Relaxed structures from a DFT study of Ni on W's site at the 1/2⟨111⟩ 71° mixed dislocation in W (Im-3m)

They can include metastable forms and reference structures, such as a clean host or a free molecule. Learned potentials proposed many of the starting structures, and made any amorphous part.

The defect in the dipole's cell (NiW608), relaxed in PBEsol with the first 417 atoms held:
609
Lattice="37.532 0 -0.4553 1.2473 31.2353 0.4388 0 0 8.1959" pbc="T T T"
W 36.922 8.81 -0.157
W 33.022 10.916 -0.154
W 36.726 13.341 -0.213
W 25.342 1.913 -0.13
W 33.29 2.059 -0.055
W 29.279 4.149 -0.1
W 21.42 4.219 -0.142
W 37.208 4.397 -0.07
W 25.363 6.362 -0.116
W 33.159 6.452 -0.11
W 17.566 6.561 -0.118
W 29.231 8.595 -0.12
W 21.526 8.669 -0.101
W 25.385 10.83 -0.106
W 17.797 11.057 -0.054
W 21.614 13.177 -0.065
W 37.399 0.061 0.01
W 13.908 8.953 -0.039
W 6.756 9.249 0.12
W 10.371 11.446 0.058
W 6.653 13.708 0.131
W 2.994 11.273 0.212
W 22.564 31.059 0.244
W 3.523 6.744 0.343
W 3.838 2.419 0.469
W 7.911 0.322 0.568
W 7.907 4.784 0.565
W 15.943 0.062 0.672
W 20.04 2.066 0.737
W 11.978 2.424 0.666
W 35.546 11.012 0.735
W 27.98 1.911 0.811
W 24.043 4.155 0.781
W 31.907 4.207 0.823
W 16.131 4.413 0.751
W 27.957 6.356 0.797
W 20.171 6.474 0.792
W 35.771 6.537 0.798
W 12.288 6.76 0.789
W 24.091 8.611 0.802
W 31.803 8.641 0.783
W 16.423 8.842 0.838
W 27.934 10.818 0.79
W 20.313 10.959 0.836
W 35.968 2.169 0.872
W 12.826 11.303 0.92
W 16.62 13.393 0.892
W 16.709 17.959 0.935
W 9.076 9.259 1.008
W 9.16 13.718 0.997
W 12.926 15.843 0.955
W 9.161 18.182 1.005
W 5.337 20.39 1.029
W 12.977 20.359 0.983
W 16.852 22.491 0.982
W 9.16 22.655 1.008
W 13.052 24.835 1.013
W 5.264 24.85 1.003
W 17.036 26.93 1.043
W 9.16 27.111 1.008
W 5.193 29.272 0.968
W 13.122 29.267 1.047
W 5.451 11.428 1.072
W 1.678 13.475 1.123
W 5.385 15.907 1.051
W 1.912 8.925 1.174
W 2.36 4.516 1.311
W 6.277 6.861 1.318
W 2.561 0.18 1.399
W 6.558 2.53 1.437
W 37.383 29.07 1.386
W 10.575 0.283 1.526
W 14.682 2.297 1.61
W 10.719 4.663 1.593
W 22.698 1.971 1.667
W 30.627 1.967 1.747
W 26.66 4.128 1.707
W 18.784 4.309 1.671
W 34.549 4.293 1.742
W 22.768 6.404 1.702
W 30.556 6.389 1.712
W 14.949 6.658 1.708
W 26.66 8.584 1.707
W 18.968 8.748 1.732
W 34.368 8.715 1.682
W 30.483 10.849 1.685
W 22.843 10.88 1.731
W 11.452 9.096 1.848
W 15.3 11.17 1.795
W 19.111 13.28 1.779
W 15.421 15.735 1.838
W 7.911 11.514 1.931
W 11.654 13.638 1.864
W 7.902 15.95 1.929
W 11.69 18.141 1.892
W 15.507 20.279 1.878
W 7.886 20.421 1.924
W 4.017 22.598 1.932
W 11.729 22.629 1.912
W 15.649 24.765 1.923
W 7.863 24.883 1.917
W 3.912 27.032 1.891
W 11.777 27.084 1.933
W 7.839 29.327 1.903
W 4.376 9.074 2.019
W 4.16 13.613 1.998
W 4.102 18.114 1.963
W 15.78 29.173 1.978
W 19.877 31.177 2.043
W 0.517 11.131 2.072
W 0.861 6.637 2.158
W 35.952 31.177 2.249
W 5.245 0.282 2.342
W 1.129 2.289 2.257
W 5.096 4.655 2.27
W 9.261 2.533 2.429
W 13.256 0.18 2.469
W 17.369 2.176 2.541
W 9.531 6.867 2.54
W 36.726 13.341 2.519
W 25.342 1.913 2.602
W 29.279 4.149 2.632
W 21.42 4.219 2.59
W 13.451 4.529 2.555
W 25.363 6.362 2.616
W 33.159 6.452 2.622
W 17.566 6.561 2.614
W 29.231 8.595 2.612
W 21.526 8.669 2.631
W 36.922 8.81 2.575
W 25.385 10.83 2.626
W 33.022 10.916 2.578
W 37.399 0.061 2.742
W 33.29 2.059 2.677
W 37.208 4.397 2.662
W 13.908 8.953 2.693
W 17.797 11.057 2.678
W 21.614 13.177 2.667
W 14.137 13.515 2.74
W 17.91 15.619 2.723
W 10.371 11.446 2.79
W 10.42 15.925 2.807
W 14.206 18.062 2.78
W 6.628 18.173 2.849
W 18.023 20.182 2.768
W 10.435 20.409 2.82
W 6.588 22.644 2.835
W 14.294 22.57 2.815
W 18.254 24.677 2.832
W 2.66 24.786 2.824
W 10.456 24.877 2.831
W 6.541 27.09 2.815
W 2.529 29.18 2.769
W 10.478 29.326 2.844
W 6.756 9.249 2.852
W 2.994 11.273 2.944
W 6.653 13.708 2.863
W 2.88 15.809 2.904
W 2.798 20.323 2.869
W 14.401 27.02 2.856
W 18.451 29.062 2.905
W 22.564 31.059 2.976
W 3.523 6.744 3.075
W 3.838 2.419 3.201
W 7.911 0.322 3.3
W 7.907 4.784 3.297
W 15.943 0.062 3.404
W 11.978 2.424 3.398
W 27.98 1.911 3.543
W 20.04 2.066 3.469
W 24.043 4.155 3.513
W 16.131 4.413 3.483
W 27.957 6.356 3.529
W 20.171 6.474 3.524
W 35.771 6.537 3.53
W 12.288 6.76 3.521
W 24.091 8.611 3.534
W 31.803 8.641 3.515
W 27.934 10.818 3.522
W 35.546 11.012 3.467
W 35.968 2.169 3.604
W 31.907 4.207 3.555
W 16.423 8.842 3.57
W 20.313 10.959 3.568
W 16.62 13.393 3.624
W 9.076 9.259 3.741
W 12.826 11.303 3.652
W 9.16 13.718 3.729
W 12.926 15.843 3.687
W 16.709 17.959 3.667
W 9.161 18.182 3.737
W 12.977 20.359 3.715
W 16.852 22.491 3.714
W 9.16 22.655 3.74
W 13.052 24.835 3.745
W 5.264 24.85 3.735
W 9.16 27.111 3.74
W 5.193 29.272 3.7
W 5.451 11.428 3.804
W 5.385 15.907 3.783
W 5.337 20.39 3.761
W 17.036 26.93 3.775
W 13.122 29.267 3.779
W 1.912 8.925 3.906
W 1.678 13.475 3.855
W 2.36 4.516 4.043
W 6.277 6.861 4.05
W 2.561 0.18 4.131
W 37.383 29.07 4.118
W 6.558 2.53 4.169
W 10.576 0.283 4.258
W 14.682 2.297 4.342
W 10.719 4.663 4.325
W 22.698 1.971 4.399
W 26.66 4.128 4.439
W 18.784 4.309 4.403
W 22.768 6.404 4.434
W 30.556 6.389 4.444
W 14.949 6.658 4.44
W 26.66 8.584 4.439
W 34.368 8.715 4.414
W 30.483 10.849 4.417
W 30.627 1.967 4.479
W 34.549 4.293 4.474
W 18.968 8.748 4.464
W 22.843 10.88 4.463
W 15.3 11.17 4.526
W 19.111 13.28 4.511
W 11.452 9.096 4.58
W 11.655 13.638 4.596
W 15.421 15.735 4.57
W 11.69 18.141 4.624
W 15.507 20.279 4.61
W 11.729 22.629 4.644
W 7.863 24.883 4.649
W 3.912 27.032 4.623
W 7.839 29.327 4.635
W 7.911 11.514 4.663
W 4.16 13.613 4.73
W 7.902 15.95 4.661
W 4.102 18.114 4.695
W 7.886 20.421 4.656
W 4.017 22.598 4.664
W 15.649 24.765 4.655
W 11.777 27.084 4.665
W 15.78 29.173 4.71
W 4.376 9.074 4.751
W 0.517 11.131 4.804
W 19.877 31.177 4.775
W 0.861 6.637 4.89
W 1.129 2.289 4.989
W 5.096 4.655 5.002
W 35.952 31.177 4.981
W 5.245 0.282 5.074
W 13.256 0.18 5.201
W 9.261 2.533 5.161
W 25.342 1.913 5.334
W 17.369 2.176 5.273
W 21.42 4.219 5.322
W 13.451 4.529 5.287
W 25.363 6.362 5.348
W 17.566 6.561 5.346
W 9.53 6.866 5.272
W 29.231 8.595 5.344
W 36.922 8.81 5.307
W 33.022 10.916 5.31
W 36.726 13.341 5.251
W 33.29 2.059 5.409
W 29.279 4.149 5.364
W 37.207 4.397 5.394
W 33.159 6.452 5.354
W 21.526 8.669 5.363
W 13.908 8.953 5.425
W 25.385 10.83 5.358
W 17.797 11.057 5.41
W 21.614 13.177 5.399
W 37.399 0.061 5.474
W 10.371 11.446 5.522
W 14.137 13.515 5.472
W 17.91 15.619 5.455
W 10.42 15.925 5.539
W 14.206 18.062 5.511
W 18.023 20.182 5.5
W 14.294 22.57 5.547
W 6.541 27.09 5.547
W 2.529 29.18 5.501
W 6.756 9.249 5.584
W 6.653 13.708 5.595
W 2.88 15.809 5.636
W 6.628 18.173 5.581
W 2.798 20.323 5.601
W 10.435 20.409 5.552
W 6.588 22.644 5.567
W 18.254 24.677 5.564
W 2.66 24.786 5.556
W 10.456 24.877 5.563
W 14.401 27.02 5.588
W 18.451 29.062 5.637
W 10.478 29.326 5.576
W 2.994 11.273 5.676
W 22.564 31.059 5.708
W 3.523 6.744 5.807
W 3.838 2.419 5.933
W 7.911 0.322 6.032
W 7.907 4.784 6.029
W 15.943 0.062 6.136
W 11.978 2.424 6.13
W 20.04 2.066 6.201
W 24.043 4.155 6.245
W 16.131 4.413 6.215
W 31.803 8.641 6.246
W 35.546 11.012 6.199
W 27.98 1.911 6.275
W 35.968 2.169 6.336
W 31.907 4.207 6.287
W 27.957 6.356 6.261
W 20.171 6.474 6.256
W 35.771 6.537 6.262
W 12.288 6.76 6.253
W 24.091 8.611 6.266
W 16.423 8.842 6.302
W 27.934 10.818 6.254
W 20.313 10.959 6.3
W 12.826 11.303 6.384
W 16.62 13.393 6.356
W 12.926 15.843 6.419
W 16.709 17.959 6.399
W 12.977 20.359 6.447
W 16.852 22.491 6.446
W 5.193 29.272 6.432
W 9.076 9.26 6.472
W 5.451 11.428 6.536
W 9.16 13.718 6.46
W 5.385 15.907 6.515
W 9.161 18.182 6.469
W 5.337 20.39 6.493
W 9.16 22.655 6.472
W 13.052 24.835 6.477
W 5.264 24.85 6.467
W 17.036 26.93 6.507
W 9.16 27.111 6.472
W 13.122 29.267 6.511
W 1.912 8.925 6.638
W 1.678 13.475 6.587
W 2.36 4.516 6.775
W 6.277 6.861 6.782
W 2.561 0.18 6.863
W 6.558 2.53 6.901
W 37.383 29.07 6.85
W 10.575 0.283 6.99
W 22.698 1.971 7.132
W 14.682 2.297 7.074
W 18.784 4.309 7.135
W 10.719 4.663 7.057
W 34.368 8.715 7.146
W 30.483 10.849 7.149
W 30.627 1.967 7.211
W 26.66 4.128 7.171
W 34.549 4.293 7.206
W 22.768 6.404 7.166
W 30.556 6.389 7.176
W 14.949 6.658 7.172
W 26.66 8.584 7.171
W 18.968 8.748 7.196
W 22.843 10.88 7.195
W 19.111 13.28 7.243
W 11.452 9.096 7.312
W 15.3 11.17 7.259
W 11.654 13.638 7.328
W 15.421 15.735 7.302
W 15.507 20.279 7.342
W 7.911 11.514 7.395
W 7.902 15.95 7.393
W 4.102 18.114 7.427
W 11.69 18.141 7.356
W 7.886 20.421 7.388
W 4.017 22.598 7.396
W 11.729 22.629 7.376
W 15.649 24.765 7.387
W 7.863 24.883 7.381
W 3.912 27.032 7.355
W 11.777 27.084 7.397
W 15.78 29.173 7.442
W 7.839 29.327 7.367
W 4.376 9.074 7.483
W 0.517 11.131 7.536
W 4.16 13.613 7.462
W 19.877 31.177 7.507
W 0.861 6.637 7.622
W 1.129 2.289 7.721
W 5.096 4.655 7.734
W 35.952 31.177 7.713
W 5.245 0.282 7.806
W 13.256 0.18 7.933
W 9.261 2.532 7.893
W 17.369 2.176 8.005
W 13.451 4.529 8.019
W 9.531 6.866 8.004
W 14.137 13.515 8.204
W 17.91 15.619 8.187
W 14.206 18.062 8.244
W 18.023 20.182 8.232
W 2.529 29.18 8.234
W 10.42 15.925 8.271
W 6.628 18.173 8.313
W 2.798 20.323 8.333
W 10.435 20.409 8.284
W 6.588 22.644 8.299
W 14.294 22.57 8.279
W 18.254 24.677 8.296
W 2.66 24.786 8.288
W 10.456 24.877 8.295
W 14.401 27.02 8.32
W 6.541 27.09 8.279
W 10.478 29.326 8.308
W 2.88 15.809 8.368
W 18.451 29.062 8.369
W 29.191 13.068 -0.134
W 26.242 24.383 0.153
W 22.365 26.713 0.156
W 26.554 28.706 0.275
W 30.676 26.539 0.422
W 30.571 30.951 0.368
W 34.68 28.942 0.455
W 35.299 20.109 0.647
W 34.941 24.599 0.557
W 35.433 15.554 0.69
W 31.663 17.624 0.723
W 31.398 22.176 0.708
W 24.131 13.103 0.823
W 31.717 13.125 0.752
W 27.919 15.293 0.789
W 27.926 19.736 0.79
W 20.403 15.508 0.877
W 24.177 17.619 0.851
W 20.531 20.075 0.921
W 24.412 22.162 0.871
W 1.447 22.524 1.033
W 20.872 24.58 1.005
W 1.267 26.944 0.973
W 1.59 18.019 1.08
W 25.086 26.586 1.113
W 21.136 28.943 1.103
W 25.244 30.959 1.186
W 29.435 24.28 1.317
W 29.252 28.698 1.264
W 33.254 31.053 1.313
W 33.433 26.706 1.396
W 37.804 20.228 1.526
W 33.886 22.312 1.544
W 37.574 24.701 1.462
W 34.229 13.221 1.636
W 37.921 15.685 1.57
W 34.143 17.762 1.595
W 30.373 19.816 1.627
W 26.658 13.06 1.711
W 30.436 15.332 1.666
W 26.666 17.528 1.724
W 26.816 22.002 1.667
W 22.897 15.404 1.761
W 19.205 17.85 1.822
W 23.016 19.951 1.797
W 19.405 22.397 1.878
W 23.528 24.481 1.921
W 19.687 26.825 1.962
W 23.84 28.818 2.046
W 27.894 26.449 2.124
W 27.908 30.914 2.14
W 31.965 28.804 2.237
W 36.133 26.838 2.329
W 36.418 22.429 2.419
W 32.265 24.484 2.369
W 32.941 15.427 2.544
W 36.626 17.898 2.475
W 32.826 19.962 2.508
W 29.191 13.067 2.598
W 25.402 15.322 2.643
W 29.171 17.533 2.588
W 29.103 21.968 2.585
W 21.694 17.734 2.708
W 25.472 19.813 2.657
W 21.93 22.291 2.759
W 26.282 24.372 2.883
W 22.365 26.711 2.889
W 26.556 28.706 3.008
W 30.684 26.55 3.147
W 30.572 30.952 3.1
W 34.68 28.941 3.186
W 34.943 24.599 3.289
W 35.433 15.554 3.422
W 35.301 20.109 3.378
W 31.716 13.125 3.484
W 27.918 15.292 3.521
W 31.66 17.629 3.452
W 27.926 19.736 3.524
W 31.442 22.144 3.456
W 24.131 13.103 3.555
W 20.402 15.509 3.609
W 24.177 17.615 3.586
W 24.409 22.159 3.601
W 20.532 20.075 3.654
W 20.873 24.58 3.738
W 1.267 26.944 3.704
W 1.591 18.019 3.812
W 1.448 22.525 3.765
W 25.098 26.576 3.842
W 21.136 28.943 3.835
W 25.244 30.958 3.918
W 29.255 28.702 3.998
W 33.253 31.051 4.046
W 29.48 24.365 4.077
W 33.437 26.708 4.131
W 37.573 24.701 4.194
W 37.921 15.685 4.302
W 34.141 17.76 4.327
W 37.803 20.228 4.258
W 33.895 22.309 4.284
W 26.659 13.061 4.442
W 34.229 13.221 4.369
W 30.437 15.331 4.398
W 30.376 19.806 4.383
W 26.794 21.984 4.425
W 22.897 15.404 4.493
W 26.669 17.537 4.457
W 23.016 19.954 4.531
W 19.206 17.85 4.554
W 19.408 22.397 4.611
W 23.535 24.479 4.654
W 19.688 26.826 4.694
W 23.839 28.818 4.776
W 27.898 26.457 4.861
W 27.909 30.915 4.873
W 31.962 28.798 4.97
W 32.267 24.479 5.101
W 36.134 26.838 5.061
W 36.626 17.897 5.207
W 32.829 19.959 5.242
W 36.425 22.429 5.151
W 29.191 13.067 5.33
W 32.941 15.428 5.275
W 29.167 17.535 5.322
W 25.403 15.322 5.374
W 21.693 17.735 5.439
W 25.474 19.82 5.399
W 29.086 21.998 5.382
W 21.946 22.294 5.492
W 26.302 24.376 5.615
W 22.367 26.712 5.62
W 26.554 28.708 5.739
W 30.573 30.951 5.832
W 30.692 26.549 5.898
W 34.68 28.942 5.918
W 34.94 24.599 6.022
W 35.301 20.107 6.111
W 31.718 13.124 6.216
W 35.434 15.553 6.154
W 31.663 17.62 6.186
W 31.429 22.145 6.21
W 24.13 13.102 6.287
W 27.919 15.293 6.252
W 20.402 15.508 6.341
W 24.176 17.617 6.318
W 27.931 19.742 6.272
W 20.533 20.077 6.385
W 24.443 22.169 6.352
W 1.267 26.944 6.437
W 1.591 18.019 6.544
W 1.449 22.525 6.497
W 20.873 24.58 6.469
W 25.094 26.582 6.571
W 21.136 28.944 6.566
W 25.244 30.958 6.65
W 29.253 28.697 6.729
W 29.391 24.309 6.813
W 33.252 31.051 6.777
W 37.574 24.702 6.926
W 33.435 26.706 6.865
W 37.921 15.685 7.034
W 37.804 20.228 6.99
W 33.901 22.309 7.014
W 34.229 13.221 7.101
W 30.435 15.332 7.13
W 34.142 17.764 7.061
W 30.377 19.815 7.111
W 26.658 13.06 7.175
W 22.898 15.404 7.225
W 26.666 17.532 7.187
W 26.873 22.042 7.191
W 19.206 17.85 7.286
W 23.018 19.955 7.262
W 19.408 22.397 7.341
W 23.525 24.482 7.381
W 19.688 26.825 7.426
W 23.838 28.819 7.508
W 27.883 26.451 7.595
W 27.909 30.915 7.604
W 31.966 28.803 7.703
W 32.251 24.471 7.836
W 36.133 26.838 7.793
W 36.627 17.898 7.939
W 36.423 22.43 7.884
W 32.941 15.427 8.007
W 32.822 19.967 7.976
W 25.403 15.322 8.107
W 29.171 17.532 8.052
W 25.482 19.825 8.121
Ni 29.118 21.877 8.106
W 21.693 17.735 8.171
W 21.935 22.292 8.221
